Relaxed structures from a DFT study of a Si dangling bond (backed by three C) near the interface of Al2O3 on 4H-SiC(0001)

They can include metastable forms and reference structures, such as a clean host or a free molecule. Learned potentials proposed many of the starting structures, and made any amorphous part.

A reaction's end (Al50C75H4O81Si75, charge +1, net moment 1 μB), relaxed in r2SCAN:
285
Lattice="11.0974 0 0 -0.4268 11.0892 0 0.2194 0.2714 24.2736" pbc="T T T"
C 8.169 0.783 0.118
C 10.316 3.065 0.216
C 7.305 3.734 0.206
C 4.271 4.429 0.171
C 6.473 6.644 0.218
C 0.423 8.194 0.2
C 5.574 9.618 0.175
C 0.046 0.079 0.278
C 5.166 1.507 0.309
C 3.415 7.509 0.273
C 8.666 8.899 0.255
C 2.573 10.471 0.273
C 2.204 2.327 0.366
C 1.278 5.221 0.364
C 9.449 5.965 0.421
Si 6.478 0.252 0.801
Si 8.597 2.506 0.787
Si 5.602 3.259 0.839
Si 4.733 6.176 0.765
Si 6.88 8.385 0.789
Si 0.453 1.829 0.881
Si 7.72 5.434 0.898
Si 1.693 7.003 0.866
Si 3.917 9.198 0.903
Si 0.867 9.877 0.881
Si 8.988 10.665 0.855
Si 3.486 1.062 0.98
Si 2.635 4.043 0.999
Si 10.693 4.723 1.049
Si 9.904 7.682 0.985
C 6.46 0.288 2.721
C 8.591 2.512 2.721
C 5.593 3.261 2.745
C 4.725 6.217 2.703
C 6.896 8.429 2.71
C 3.464 1.05 2.822
C 0.483 1.793 2.775
C 2.608 4.016 2.843
C 7.722 5.462 2.785
C 1.74 6.957 2.772
C 9.871 7.696 2.838
C 3.88 9.196 2.774
C 0.904 9.916 2.77
C 9.015 10.658 2.752
C 10.708 4.73 2.879
Si 1.749 0.548 3.418
Si 9.861 1.293 3.393
Si 6.885 2.018 3.365
Si 3.906 2.78 3.435
Si 8.987 4.224 3.432
Si 6.011 4.986 3.388
Si 3.039 5.749 3.418
Si 8.151 7.192 3.407
Si 5.178 7.937 3.361
Si 2.179 8.681 3.412
Si 10.29 9.429 3.418
Si 7.308 10.151 3.377
Si 4.338 10.902 3.414
Si 0.902 3.501 3.461
Si 0.05 6.466 3.461
C 1.752 0.548 5.305
C 9.863 1.295 5.292
C 6.875 2.024 5.273
C 3.895 2.771 5.315
C 0.905 3.503 5.334
C 8.999 4.239 5.317
C 6.012 4.99 5.286
C 3.037 5.736 5.309
C 0.05 6.464 5.335
C 8.151 7.204 5.298
C 5.17 7.942 5.269
C 2.181 8.68 5.302
C 10.292 9.432 5.304
C 7.303 10.155 5.276
C 4.32 10.9 5.298
Si 6.453 0.3 5.917
Si 3.462 1.042 5.929
Si 0.472 1.778 5.941
Si 8.572 2.517 5.93
Si 5.605 3.265 5.923
Si 2.613 4.006 5.943
Si 10.711 4.736 5.949
Si 7.721 5.481 5.928
Si 4.743 6.225 5.929
Si 1.756 6.959 5.949
Si 9.858 7.705 5.932
Si 6.871 8.436 5.922
Si 3.891 9.174 5.926
Si 0.901 9.913 5.935
Si 9.005 10.659 5.922
C 6.445 0.295 7.8
C 3.463 1.042 7.809
C 0.479 1.774 7.821
C 8.57 2.517 7.817
C 5.609 3.268 7.808
C 2.615 4.001 7.825
C 10.715 4.734 7.829
C 7.732 5.486 7.808
C 4.747 6.223 7.816
C 1.758 6.949 7.83
C 9.862 7.705 7.806
C 6.869 8.435 7.808
C 3.888 9.173 7.818
C 0.907 9.903 7.817
C 9.005 10.658 7.804
Si 8.138 0.789 8.446
Si 5.174 1.54 8.432
Si 10.281 3.002 8.446
Si 4.325 4.496 8.449
Si 8.574 8.933 8.446
Si 10.72 11.133 8.443
Si 2.19 2.276 8.454
Si 7.309 3.778 8.463
Si 1.327 5.224 8.467
Si 9.436 5.987 8.452
Si 6.455 6.71 8.464
Si 3.462 7.45 8.463
Si 0.471 8.178 8.459
Si 5.593 9.663 8.465
Si 2.608 10.413 8.459
C 8.117 0.783 10.338
C 5.175 1.552 10.3
C 10.27 2.987 10.325
C 4.326 4.489 10.341
C 9.453 6.002 10.32
C 6.463 6.704 10.348
C 0.48 8.164 10.349
C 8.57 8.939 10.322
C 10.726 11.117 10.324
C 2.198 2.28 10.361
C 7.319 3.798 10.376
C 1.327 5.205 10.368
C 3.454 7.443 10.358
C 5.583 9.655 10.367
C 2.608 10.423 10.36
Si 0.476 1.761 10.914
Si 8.553 2.503 10.909
Si 5.62 3.266 10.935
Si 8.997 10.656 10.919
Si 6.405 0.294 10.988
Si 3.488 1.063 10.967
Si 2.623 4.002 10.958
Si 10.689 4.727 10.952
Si 7.785 5.541 11.046
Si 4.762 6.218 10.959
Si 1.75 6.919 10.976
Si 9.856 7.722 10.972
Si 6.873 8.423 11.007
Si 3.877 9.164 10.969
Si 0.907 9.881 10.961
H 0.507 1.715 12.388
H 4.73 6.192 12.45
O 10.58 4.676 12.534
O 6.181 0.347 12.616
O 3.631 1.151 12.642
O 8.431 2.447 12.567
O 5.604 3.195 12.604
O 2.77 4.017 12.636
O 1.83 6.872 12.637
O 9.745 7.901 12.622
O 6.907 8.292 12.605
O 3.758 9.256 12.618
O 0.888 9.683 12.604
O 9.072 10.741 12.551
O 8 5.709 12.674
Al 4.251 10.829 13.486
Al 4.002 2.901 13.576
Al 8.112 7.437 13.568
Al 9.355 4.12 13.671
Al 2.003 8.488 13.688
Al 10.171 9.441 13.702
Al 9.569 1.056 13.76
Al 6.903 2.368 13.762
Al 2.553 5.433 13.936
O 10.328 2.634 14.136
O 10.497 11.134 14.406
O 7.964 1.034 14.61
O 5.141 1.95 14.64
O 7.737 3.778 14.596
O 8.696 8.923 14.621
O 2.714 10.154 14.603
O 3.934 4.402 14.732
O 2.877 7.096 14.732
O 0.466 8.748 14.778
O 2.05 1.715 14.869
Al 1.11 11.089 14.872
O 1.263 4.572 14.961
Al 0.709 2.825 15.056
O 9.759 5.248 15.054
O 5.157 10.461 15.136
O 7.616 6.832 15.243
Al 7.933 5.147 15.732
Al 6.689 11.182 15.781
Al 0.134 5.511 15.98
Al 3.827 9.623 16.068
Al 8.146 8.391 16.224
Al 4.744 1.389 16.253
Al 4.445 4.41 16.417
Al 2.845 7.173 16.491
O 10.962 2.398 16.632
O 0.981 6.897 16.644
Al 0.376 8.624 16.604
O 0.595 10.694 16.612
O 6.236 4.397 16.756
O 4.535 8.012 16.821
O 6.403 1.385 16.897
O 2.314 8.894 16.853
O 7.368 10.019 16.904
O 3.475 11.131 17.028
O 4.058 2.789 17.136
O 9.705 8.467 17.15
O 8.88 5.065 17.32
O 3.258 5.546 17.267
Al 0.236 0.953 17.561
O 0.34 4.712 17.634
Al 6.854 2.956 17.683
Al 10.035 3.576 17.747
O 7.295 7.451 17.72
Al 1.923 10.456 17.855
O 8.531 2.622 18.082
Al 5.63 7.783 18.199
O 1.846 1.116 18.38
Al 1.874 5.183 18.402
Al 8.645 6.479 18.36
O 9.665 11.225 18.548
Al 3.282 2.131 18.576
O 0.578 9.079 18.617
Al 7.118 10.316 18.685
O 5.542 9.483 18.893
Al 9.896 9.079 18.967
O 10.63 2.622 19.233
O 2.381 3.572 19.201
Al 9.152 1.466 19.396
O 6.167 3.459 19.351
O 9.822 7.245 19.422
O 2.692 10.007 19.355
O 4.6 1.194 19.476
O 5.36 6.457 19.507
O 7.366 0.816 19.561
O 8.188 9.307 19.612
O 1.69 6.445 19.677
Al 4.306 10.477 19.667
O 8.136 5.51 19.769
Al 1.78 8.424 19.824
Al 6.476 5.114 19.934
Al 1.016 2.839 20.101
Al 5.933 2.042 20.44
O 3.378 8.13 20.605
Al 9.432 6.287 20.919
O 1.52 1.368 21.04
Al 4.427 6.888 21.039
O 10.206 9.693 20.963
O 9.622 1.159 21.201
O 0.684 4.179 21.185
Al 1.507 5.814 21.415
Al 8.511 9.185 21.403
O 4.508 10.334 21.436
Al 11.161 0.261 21.477
O 1.366 9.093 21.517
O 4.43 2.559 21.604
O 3.422 5.474 21.599
O 11.023 6.84 21.737
O 8.282 7.396 21.715
O 7.207 2.338 21.791
O 6.44 5.143 21.779
O 5.72 7.877 21.853
O 9.249 4.688 22.016
Al 3.026 9.331 22.028
O 7.267 10.358 21.969
Al 2.994 1.445 22.112
Al 8.26 0.941 22.371
Al 7.656 3.955 22.51
Al -0.014 8.526 22.51
Al 5.749 9.598 22.479
Al 3.946 4.067 22.604
Al 6.879 6.783 22.56
Al 10.843 4.196 22.723
O 2.749 10.963 23.036
O 0.383 0.355 23.14
O 3.513 8.051 23.13
O 9.359 9.148 23.122
O 2.605 2.817 23.173
O 1.228 5.253 23.219
H 5.36 1.771 23.489
H 9.72 6.284 23.607

A reaction's end (Al50C75H4O81Si75, charge +1, net moment 1 μB), relaxed in r2SCAN:
285
Lattice="11.0974 0 0 -0.4268 11.0892 0 0.2194 0.2714 24.2736" pbc="T T T"
C 8.17 0.788 0.119
C 10.317 3.071 0.221
C 7.305 3.737 0.209
C 4.272 4.429 0.17
C 6.475 6.647 0.22
C 0.43 8.198 0.204
C 5.576 9.619 0.175
C 0.049 0.081 0.291
C 5.165 1.508 0.309
C 3.421 7.503 0.277
C 8.669 8.904 0.257
C 2.579 10.467 0.283
C 2.204 2.327 0.373
C 1.283 5.226 0.372
C 9.452 5.971 0.423
Si 6.476 0.257 0.795
Si 8.597 2.512 0.786
Si 5.598 3.261 0.834
Si 4.731 6.18 0.759
Si 6.883 8.392 0.783
Si 0.45 1.831 0.88
Si 7.722 5.441 0.894
Si 1.695 7.007 0.862
Si 3.914 9.199 0.896
Si 0.864 9.888 0.88
Si 8.991 10.674 0.85
Si 3.482 1.064 0.977
Si 2.629 4.047 0.996
Si 10.697 4.732 1.048
Si 9.906 7.69 0.983
C 6.463 0.293 2.718
C 8.593 2.517 2.723
C 5.594 3.263 2.744
C 4.728 6.219 2.702
C 6.9 8.434 2.707
C 3.464 1.055 2.823
C 0.484 1.798 2.778
C 2.61 4.02 2.845
C 7.726 5.466 2.783
C 1.743 6.962 2.773
C 9.875 7.701 2.841
C 3.883 9.2 2.772
C 0.907 9.919 2.775
C 9.016 10.662 2.752
C 10.711 4.737 2.882
Si 5.18 7.943 3.346
Si 1.748 0.552 3.413
Si 9.861 1.298 3.388
Si 6.885 2.025 3.355
Si 3.905 2.786 3.428
Si 8.989 4.231 3.425
Si 6.012 4.99 3.376
Si 3.039 5.755 3.408
Si 8.153 7.199 3.398
Si 2.18 8.687 3.404
Si 10.292 9.436 3.413
Si 7.31 10.158 3.368
Si 4.338 10.91 3.4
Si 0.903 3.506 3.456
Si 0.055 6.474 3.457
C 1.754 0.552 5.308
C 9.864 1.301 5.294
C 6.877 2.034 5.269
C 3.894 2.779 5.317
C 0.906 3.508 5.337
C 9.002 4.246 5.316
C 6.017 4.994 5.277
C 3.04 5.742 5.308
C 0.056 6.472 5.34
C 8.153 7.209 5.296
C 5.174 7.949 5.26
C 2.186 8.687 5.304
C 10.294 9.437 5.306
C 7.306 10.163 5.274
C 4.324 10.914 5.288
Si 6.457 0.311 5.901
Si 3.465 1.049 5.92
Si 0.475 1.78 5.933
Si 8.573 2.524 5.919
Si 5.607 3.272 5.912
Si 2.614 4.013 5.935
Si 10.714 4.741 5.94
Si 7.722 5.485 5.915
Si 4.753 6.227 5.903
Si 1.764 6.966 5.942
Si 9.86 7.709 5.922
Si 6.874 8.442 5.906
Si 3.902 9.19 5.898
Si 0.905 9.914 5.929
Si 9.008 10.665 5.913
C 6.45 0.316 7.79
C 3.462 1.051 7.809
C 0.479 1.777 7.823
C 8.568 2.529 7.812
C 5.605 3.28 7.807
C 2.61 4.012 7.833
C 10.714 4.742 7.83
C 7.729 5.492 7.805
C 4.759 6.225 7.795
C 9.86 7.709 7.807
C 6.87 8.445 7.801
C 3.905 9.202 7.79
C 0.908 9.901 7.826
C 9.008 10.666 7.805
C 1.774 6.96 7.85
Si 8.143 0.801 8.432
Si 5.175 1.551 8.422
Si 2.189 2.28 8.448
Si 10.278 3.001 8.428
Si 4.323 4.507 8.438
Si 9.428 5.989 8.438
Si 6.458 6.719 8.447
Si 3.511 7.477 8.387
Si 0.466 8.173 8.444
Si 8.572 8.941 8.431
Si 5.611 9.69 8.442
Si 2.614 10.418 8.444
Si 10.723 11.133 8.439
Si 7.304 3.784 8.455
Si 1.324 5.232 8.452
C 8.129 0.799 10.33
C 5.17 1.564 10.297
C 10.254 2.966 10.311
C 4.304 4.496 10.348
C 9.43 6 10.318
C 6.45 6.721 10.345
C 3.627 7.548 10.284
C 8.55 8.955 10.312
C 10.731 11.108 10.33
C 2.19 2.282 10.364
C 7.303 3.804 10.379
C 1.283 5.16 10.379
C 0.424 8.16 10.362
C 5.63 9.713 10.353
C 2.613 10.418 10.356
H 2.557 7.7 10.473
Si 0.47 1.756 10.911
Si 8.539 2.508 10.902
Si 5.604 3.272 10.943
Si 10.615 4.677 10.938
Si 8.993 10.666 10.918
Si 6.427 0.34 10.981
Si 3.484 1.068 10.958
Si 2.616 3.991 10.979
Si 7.755 5.546 11.045
Si 4.763 6.212 10.972
Si 9.775 7.735 10.968
Si 6.862 8.445 11.003
Si 3.963 9.262 10.969
Si 0.911 9.884 10.976
Si 1.326 6.775 11.141
H 0.494 1.723 12.385
O 10.548 4.67 12.524
O 6.214 0.419 12.619
O 3.623 1.15 12.632
O 8.432 2.449 12.562
O 5.58 3.192 12.614
O 9.721 7.898 12.62
O 6.893 8.307 12.6
O 3.83 9.31 12.606
O 0.901 9.654 12.61
O 9.064 10.734 12.552
O 2.756 4.017 12.657
O 7.967 5.722 12.67
O 1.736 6.858 12.692
Al 4.284 10.87 13.503
Al 3.977 2.865 13.59
Al 8.077 7.432 13.576
Al 6.897 2.327 13.736
Al 9.338 4.093 13.68
Al 1.962 8.503 13.747
Al 10.146 9.432 13.722
Al 9.572 1.044 13.764
Al 2.563 5.383 14.005
O 10.331 2.621 14.132
O 10.507 11.125 14.395
O 7.971 1.019 14.612
O 5.107 1.878 14.628
O 7.72 3.756 14.589
O 8.67 8.917 14.627
O 2.701 10.138 14.598
O 2.874 7.078 14.727
O 3.936 4.366 14.758
O 0.432 8.725 14.794
O 2.057 1.73 14.851
Al 1.114 11.107 14.891
O 1.249 4.562 14.983
O 9.751 5.227 15.047
Al 0.699 2.818 15.068
O 5.174 10.426 15.128
O 7.604 6.816 15.244
Al 7.92 5.127 15.736
Al 6.693 11.169 15.786
Al 0.109 5.502 16.003
Al 3.837 9.607 16.066
Al 8.132 8.379 16.238
Al 4.746 1.387 16.274
Al 4.451 4.402 16.447
Al 2.84 7.166 16.499
O 10.957 2.39 16.63
O 0.978 6.887 16.644
Al 0.364 8.613 16.63
O 0.592 10.706 16.614
O 6.243 4.384 16.762
O 4.529 7.995 16.825
O 2.309 8.887 16.836
O 6.409 1.385 16.889
O 7.365 10.008 16.911
O 3.479 11.116 17.01
O 4.062 2.783 17.154
O 9.694 8.452 17.154
O 8.892 5.066 17.315
O 3.253 5.537 17.27
Al 0.236 0.964 17.595
O 0.339 4.703 17.649
Al 6.856 2.944 17.706
O 7.284 7.437 17.719
Al 10.036 3.568 17.759
Al 1.927 10.454 17.846
O 8.535 2.624 18.1
Al 5.623 7.772 18.213
O 1.863 1.11 18.375
Al 1.873 5.178 18.42
Al 8.644 6.477 18.365
O 9.658 11.206 18.547
Al 3.286 2.13 18.603
O 0.577 9.069 18.604
Al 7.114 10.304 18.694
O 5.535 9.476 18.888
Al 9.893 9.084 18.987
O 10.656 2.58 19.212
O 2.381 3.569 19.212
O 2.692 9.999 19.34
Al 9.148 1.446 19.405
O 6.158 3.456 19.358
O 9.824 7.24 19.424
O 4.606 1.183 19.474
O 5.352 6.454 19.517
O 7.367 0.807 19.551
O 8.176 9.289 19.616
O 1.689 6.446 19.68
Al 4.303 10.464 19.677
O 8.132 5.505 19.765
Al 1.778 8.424 19.83
Al 6.471 5.114 19.947
Al 1.015 2.839 20.119
Al 5.92 2.043 20.459
O 3.379 8.136 20.604
Al 9.434 6.285 20.925
O 10.201 9.701 20.939
O 1.522 1.364 21.037
Al 4.42 6.894 21.064
O 9.621 1.163 21.2
O 0.667 4.185 21.18
Al 1.504 5.816 21.428
Al 8.514 9.182 21.411
O 4.511 10.331 21.438
Al 11.159 0.259 21.487
O 1.362 9.1 21.514
O 4.422 2.555 21.599
O 3.417 5.471 21.598
O 11.025 6.847 21.735
O 8.283 7.393 21.716
O 7.206 2.337 21.79
O 6.441 5.143 21.783
O 5.727 7.881 21.852
O 9.248 4.689 22.015
Al 3.022 9.334 22.041
O 7.27 10.361 21.967
Al 2.984 1.44 22.127
Al 8.263 0.942 22.381
Al 7.657 3.955 22.517
Al -0.004 8.523 22.528
Al 5.753 9.6 22.484
Al 3.938 4.066 22.611
Al 6.881 6.784 22.567
Al 10.841 4.2 22.734
O 2.753 10.96 23.034
O 0.389 0.359 23.141
O 3.513 8.038 23.121
O 9.369 9.151 23.115
O 2.6 2.82 23.171
O 1.227 5.253 23.217
H 5.358 1.77 23.489
H 9.726 6.29 23.609

A reaction's end (Al50C75H4O81Si75, charge +1, net moment 1 μB), relaxed in HSE06:
285
Lattice="11.0974 0 0 -0.4268 11.0892 0 0.2194 0.2714 24.2736" pbc="T T T"
C 8.158 0.793 0.13
C 10.306 3.071 0.213
C 7.3 3.748 0.215
C 4.274 4.434 0.182
C 6.491 6.667 0.229
C 0.436 8.188 0.194
C 8.711 8.896 0.24
C 5.576 9.63 0.19
C 0.041 0.024 0.258
C 5.159 1.516 0.322
C 3.427 7.514 0.28
C 2.578 10.474 0.271
C 2.199 2.318 0.36
C 1.282 5.222 0.363
C 9.454 5.971 0.429
Si 6.46 0.267 0.823
Si 8.586 2.528 0.804
Si 4.732 6.189 0.776
Si 6.855 8.412 0.827
Si 0.437 1.848 0.878
Si 5.595 3.268 0.854
Si 7.725 5.448 0.913
Si 1.704 6.998 0.868
Si 3.908 9.204 0.913
Si 0.882 9.862 0.898
Si 8.951 10.717 0.906
Si 3.477 1.064 0.991
Si 2.626 4.045 1.002
Si 9.935 7.678 1.006
Si 10.701 4.732 1.057
C 6.456 0.295 2.733
C 8.588 2.518 2.727
C 4.729 6.221 2.707
C 6.899 8.438 2.725
C 3.461 1.052 2.83
C 0.475 1.783 2.763
C 5.593 3.266 2.754
C 2.607 4.015 2.845
C 7.724 5.467 2.792
C 1.743 6.959 2.772
C 9.877 7.698 2.849
C 3.881 9.202 2.782
C 0.905 9.914 2.778
C 9.006 10.659 2.767
C 10.709 4.731 2.883
Si 1.749 0.548 3.422
Si 9.855 1.305 3.406
Si 6.879 2.027 3.375
Si 3.904 2.784 3.441
Si 8.987 4.231 3.439
Si 6.009 4.992 3.396
Si 3.039 5.751 3.419
Si 8.153 7.196 3.417
Si 5.171 7.941 3.369
Si 2.18 8.68 3.419
Si 10.294 9.43 3.428
Si 7.294 10.161 3.398
Si 4.331 10.907 3.424
Si 0.902 3.502 3.46
Si 0.058 6.468 3.469
C 1.752 0.551 5.304
C 9.863 1.298 5.295
C 6.876 2.027 5.277
C 3.896 2.774 5.317
C 0.905 3.501 5.33
C 9 4.241 5.319
C 6.014 4.994 5.288
C 3.038 5.737 5.307
C 0.053 6.466 5.337
C 8.152 7.207 5.301
C 5.171 7.945 5.271
C 2.182 8.682 5.305
C 10.292 9.435 5.306
C 7.302 10.159 5.285
C 4.32 10.904 5.303
Si 6.452 0.304 5.922
Si 3.463 1.046 5.93
Si 0.475 1.778 5.942
Si 8.573 2.52 5.933
Si 5.607 3.268 5.924
Si 2.615 4.008 5.94
Si 10.714 4.736 5.948
Si 7.722 5.483 5.929
Si 4.745 6.226 5.929
Si 9.861 7.705 5.933
Si 6.872 8.437 5.925
Si 3.893 9.176 5.928
Si 0.905 9.914 5.936
Si 9.006 10.661 5.926
Si 1.76 6.959 5.95
C 6.445 0.299 7.801
C 3.463 1.047 7.808
C 0.48 1.777 7.819
C 8.571 2.52 7.815
C 5.611 3.272 7.806
C 2.615 4.005 7.821
C 10.717 4.737 7.825
C 7.734 5.49 7.805
C 4.747 6.227 7.813
C 1.759 6.952 7.828
C 9.864 7.709 7.804
C 6.87 8.439 7.806
C 3.888 9.177 7.817
C 0.909 9.907 7.814
C 9.005 10.662 7.804
Si 8.139 0.792 8.443
Si 5.176 1.543 8.426
Si 2.192 2.279 8.449
Si 10.283 3.004 8.438
Si 4.327 4.499 8.44
Si 9.439 5.989 8.445
Si 8.576 8.934 8.44
Si 10.723 11.134 8.436
Si 7.313 3.781 8.458
Si 1.329 5.226 8.462
Si 6.458 6.712 8.456
Si 3.464 7.453 8.457
Si 0.474 8.18 8.453
Si 5.595 9.665 8.461
Si 2.61 10.416 8.454
C 8.117 0.786 10.335
C 5.177 1.556 10.295
C 10.271 2.99 10.314
C 4.33 4.492 10.331
C 9.457 6.006 10.314
C 6.465 6.708 10.337
C 3.455 7.447 10.35
C 0.483 8.167 10.343
C 8.571 8.942 10.313
C 10.728 11.12 10.314
C 2.198 2.285 10.356
C 7.325 3.804 10.369
C 1.328 5.208 10.364
C 5.584 9.658 10.363
C 2.61 10.43 10.356
Si 0.474 1.765 10.899
Si 8.555 2.508 10.897
Si 5.626 3.272 10.915
Si 2.628 4.008 10.945
Si 10.686 4.729 10.941
Si 4.763 6.224 10.942
Si 0.906 9.886 10.949
Si 8.998 10.66 10.904
Si 6.401 0.297 10.978
Si 3.49 1.072 10.959
Si 7.786 5.55 11.033
Si 1.752 6.924 10.965
Si 9.856 7.728 10.957
Si 6.873 8.426 10.994
Si 3.875 9.17 10.955
H 0.498 1.718 12.373
H 4.734 6.197 12.432
O 10.572 4.662 12.522
O 9.08 10.741 12.536
O 6.172 0.345 12.606
O 3.637 1.167 12.636
O 8.442 2.447 12.559
O 5.623 3.201 12.586
O 2.789 4.024 12.624
O 1.837 6.878 12.626
O 9.747 7.907 12.608
O 6.909 8.294 12.591
O 3.747 9.262 12.607
O 0.888 9.69 12.593
O 7.996 5.724 12.659
Al 4.04 2.924 13.546
Al 8.113 7.434 13.545
Al 4.24 10.836 13.468
Al 9.566 1.046 13.747
Al 6.912 2.371 13.748
Al 9.37 4.092 13.664
Al 2.017 8.493 13.662
Al 10.162 9.443 13.677
Al 2.556 5.424 13.926
O 10.333 2.613 14.14
O 10.471 11.118 14.414
O 7.959 1.035 14.598
O 5.153 1.976 14.635
O 7.748 3.777 14.583
O 8.698 8.913 14.607
O 2.719 10.141 14.598
O 3.938 4.402 14.722
O 2.876 7.087 14.721
O 0.481 8.787 14.766
O 2.021 1.658 14.898
Al 1.084 11.036 14.87
O 1.274 4.542 14.956
Al 0.711 2.792 15.06
O 9.775 5.213 15.059
O 5.133 10.501 15.147
O 7.643 6.825 15.237
Al 7.967 5.142 15.712
Al 6.685 11.193 15.772
Al 0.152 5.483 15.972
Al 3.81 9.627 16.065
Al 4.744 1.37 16.23
Al 8.154 8.387 16.206
Al 4.442 4.389 16.407
Al 2.839 7.164 16.476
O 10.963 2.391 16.647
O 0.972 6.893 16.613
Al 0.38 8.621 16.581
O 0.584 10.673 16.628
O 6.225 4.38 16.756
O 4.525 8.019 16.822
O 6.4 1.382 16.898
O 2.303 8.883 16.851
O 7.365 10.021 16.889
O 3.462 11.129 17.038
O 4.05 2.769 17.126
O 9.711 8.47 17.138
O 8.876 5.058 17.322
O 3.253 5.535 17.26
Al 0.237 0.94 17.561
O 0.346 4.707 17.636
Al 6.853 2.954 17.679
O 7.294 7.457 17.711
Al 10.039 3.569 17.75
Al 1.916 10.437 17.862
O 8.531 2.621 18.085
Al 5.629 7.788 18.19
O 1.834 1.091 18.412
Al 1.883 5.162 18.405
Al 8.629 6.47 18.353
Al 3.279 2.103 18.561
O 0.577 9.069 18.639
O 9.669 11.229 18.559
Al 7.119 10.325 18.666
Al 9.893 9.055 18.935
O 5.551 9.485 18.896
O 2.378 3.544 19.204
O 10.622 2.629 19.253
O 2.706 9.98 19.347
Al 9.152 1.467 19.396
O 6.172 3.462 19.357
O 9.807 7.243 19.41
O 4.595 1.188 19.494
O 5.362 6.464 19.509
O 7.37 0.815 19.561
O 8.199 9.323 19.596
O 1.702 6.427 19.678
Al 4.309 10.47 19.673
O 8.127 5.524 19.775
Al 1.786 8.415 19.831
Al 6.472 5.118 19.939
Al 1.013 2.827 20.115
Al 5.937 2.047 20.439
O 3.37 8.117 20.63
Al 9.43 6.298 20.914
Al 4.435 6.885 21.048
O 10.195 9.666 21.017
O 1.497 1.363 21.102
O 9.619 1.144 21.208
O 0.687 4.173 21.197
Al 1.516 5.803 21.415
Al 8.488 9.194 21.374
O 4.499 10.329 21.447
Al 11.149 0.243 21.47
O 1.37 9.109 21.514
O 4.436 2.561 21.615
O 3.43 5.471 21.609
O 11.028 6.842 21.723
O 8.297 7.419 21.725
O 7.213 2.343 21.794
O 6.448 5.156 21.784
O 5.733 7.877 21.852
O 9.245 4.71 22.02
Al 3.025 9.328 22.041
O 7.258 10.356 21.977
Al 3.023 1.448 22.121
Al 8.254 0.942 22.376
Al 7.657 3.965 22.518
Al -0.002 8.525 22.498
Al 5.737 9.589 22.495
Al 3.952 4.07 22.622
Al 6.891 6.791 22.568
Al 10.838 4.23 22.729
O 3.548 8.078 23.149
O 2.728 10.968 23.052
O 2.618 2.808 23.19
O 1.225 5.264 23.225
O 9.316 9.132 23.176
O -0.169 11.273 23.167
H 5.361 1.781 23.502
H 9.725 6.297 23.615
